Relaxed structures: BaCO3

In BaCO3, every Ba atom was replaced by Ca or Pb. Each began in the structure of BaCO3, and the atoms and the lattice relaxed within its symmetry.

BaCO3 (Pmmn), unstable to distortion according to a learned potential, relaxed in HSE06 (VASP):
{"group": "Pmmn", "origin": 2, "cell": {"a": 5.284, "b": 5.512, "c": 4.625}, "sites": [["Ba", "2a", 0.25, 0.25, 0.877], ["C", "2b", 0.25, 0.75, 0.5041], ["O", "2b", 0.25, 0.75, 0.7832], ["O", "4e", 0.25, 0.5476, 0.3659]]}

BaCO3 (Pmmn), unstable to distortion according to a learned potential, relaxed in PBEsol (VASP):
{"group": "Pmmn", "origin": 2, "cell": {"a": 5.117, "b": 5.494, "c": 4.597}, "sites": [["Ba", "2a", 0.25, 0.25, 0.8791], ["C", "2b", 0.25, 0.75, 0.5064], ["O", "2b", 0.25, 0.75, 0.7893], ["O", "4e", 0.25, 0.5455, 0.3658]]}

BaCO3 (Pmmn), unstable to distortion according to a learned potential, relaxed in r2SCAN (VASP):
{"group": "Pmmn", "origin": 2, "cell": {"a": 5.179, "b": 5.539, "c": 4.628}, "sites": [["Ba", "2a", 0.25, 0.25, 0.8787], ["C", "2b", 0.25, 0.75, 0.5052], ["O", "2b", 0.25, 0.75, 0.7855], ["O", "4e", 0.25, 0.5478, 0.3657]]}

CaCO3 (Pmmn), unstable to distortion according to a learned potential, relaxed in HSE06 (VASP):
{"group": "Pmmn", "origin": 2, "cell": {"a": 4.923, "b": 5.103, "c": 4.306}, "sites": [["C", "2b", 0.25, 0.75, 0.5119], ["Ca", "2a", 0.25, 0.25, 0.1052], ["O", "2b", 0.25, 0.75, 0.8131], ["O", "4f", 0.022, 0.75, 0.3712]]}

CaCO3 (Pmmn), unstable to distortion according to a learned potential, relaxed in PBEsol (VASP):
{"group": "Pmmn", "origin": 2, "cell": {"a": 4.92, "b": 4.937, "c": 4.289}, "sites": [["C", "2b", 0.25, 0.75, 0.5112], ["Ca", "2a", 0.25, 0.25, 0.1065], ["O", "2b", 0.25, 0.75, 0.8158], ["O", "4f", 0.0202, 0.75, 0.3685]]}

PbCO3 (Pmmn), unstable to distortion according to a learned potential, relaxed in HSE06 (VASP):
{"group": "Pmmn", "origin": 2, "cell": {"a": 5.262, "b": 5.317, "c": 4.661}, "sites": [["C", "2b", 0.25, 0.75, 0.5382], ["O", "2b", 0.25, 0.75, 0.8149], ["O", "4f", 0.0377, 0.75, 0.4018], ["Pb", "2a", 0.25, 0.25, 0.1695]]}

PbCO3 (Pmmn), unstable to distortion according to a learned potential, relaxed in PBEsol (VASP):
{"group": "Pmmn", "origin": 2, "cell": {"a": 5.116, "b": 5.232, "c": 4.554}, "sites": [["C", "2b", 0.25, 0.75, 0.5297], ["O", "2b", 0.25, 0.75, 0.8163], ["O", "4e", 0.25, 0.5344, 0.3908], ["Pb", "2a", 0.25, 0.25, 0.8554]]}

PbCO3 (Pmmn), unstable to distortion according to a learned potential, relaxed in r2SCAN (VASP):
{"group": "Pmmn", "origin": 2, "cell": {"a": 5.159, "b": 5.256, "c": 4.578}, "sites": [["C", "2b", 0.25, 0.75, 0.5278], ["O", "2b", 0.25, 0.75, 0.8119], ["O", "4e", 0.25, 0.5361, 0.3894], ["Pb", "2a", 0.25, 0.25, 0.8522]]}

PbCO3 (Pmmn), held on the lattice of BaCO3, relaxed in HSE06 (VASP):
{"group": "Pmmn", "origin": 2, "cell": {"a": 5.283, "b": 5.512, "c": 4.626}, "sites": [["C", "2b", 0.25, 0.75, 0.5539], ["O", "2b", 0.25, 0.75, 0.8312], ["O", "4e", 0.25, 0.5473, 0.414], ["Pb", "2a", 0.25, 0.25, 0.8193]]}

PbCO3 (Pmmn), held on the lattice of BaCO3, relaxed in PBEsol (VASP):
{"group": "Pmmn", "origin": 2, "cell": {"a": 5.117, "b": 5.494, "c": 4.597}, "sites": [["C", "2b", 0.25, 0.75, 0.5481], ["O", "2b", 0.25, 0.75, 0.8301], ["O", "4e", 0.25, 0.5452, 0.4062], ["Pb", "2a", 0.25, 0.25, 0.8293]]}

PbCO3 (Pmmn), held on the lattice of BaCO3, relaxed in r2SCAN (VASP):
{"group": "Pmmn", "origin": 2, "cell": {"a": 5.178, "b": 5.54, "c": 4.629}, "sites": [["C", "2b", 0.25, 0.75, 0.5481], ["O", "2b", 0.25, 0.75, 0.8269], ["O", "4e", 0.25, 0.5473, 0.407], ["Pb", "2a", 0.25, 0.25, 0.8234]]}
